Relaxed crystal structures

NaCaSb (Pnma), relaxed in HSE06+D3:
{"group": "Pnma", "cell": {"a": 7.712, "b": 4.59, "c": 9.164}, "sites": [["Ca", "4c", 0.0424, 0.25, 0.6795], ["Na", "4c", 0.1351, 0.25, 0.0583], ["Sb", "4c", 0.7409, 0.25, 0.1265]]}

NaMgAs (Pnma), relaxed in HSE06+D3:
{"group": "Pnma", "cell": {"a": 7.279, "b": 4.288, "c": 7.762}, "sites": [["Na", "4c", 0.0163, 0.25, 0.6697], ["Mg", "4c", 0.1462, 0.25, 0.0725], ["As", "4c", 0.7808, 0.25, 0.1115]]}

KCdP (Pnma), relaxed in HSE06+D3:
{"group": "Pnma", "cell": {"a": 7.919, "b": 4.499, "c": 7.56}, "sites": [["K", "4c", 0.0057, 0.25, 0.6625], ["Cd", "4c", 0.153, 0.25, 0.0788], ["P", "4c", 0.8108, 0.25, 0.1093]]}

LiMgAs (Pnma), relaxed in HSE06+D3:
{"group": "Pnma", "cell": {"a": 6.524, "b": 3.899, "c": 7.523}, "sites": [["Mg", "4c", 0.0363, 0.25, 0.6801], ["Li", "4c", 0.1356, 0.25, 0.0628], ["As", "4c", 0.7527, 0.25, 0.1206]]}

LiCaN (Pnma), relaxed in HSE06+D3:
{"group": "Pnma", "cell": {"a": 8.301, "b": 3.571, "c": 5.398}, "sites": [["Ca", "4c", 0.1566, 0.25, 0.0259], ["Li", "4c", 0.0474, 0.25, 0.573], ["N", "4c", 0.9074, 0.25, 0.2619]]}

LiCaP (Pnma), relaxed in HSE06+D3:
{"group": "Pnma", "cell": {"a": 6.9, "b": 4.135, "c": 7.396}, "sites": [["Ca", "4c", 0.0086, 0.25, 0.7017], ["Li", "4c", 0.1519, 0.25, 0.0725], ["P", "4c", 0.7725, 0.25, 0.0978]]}
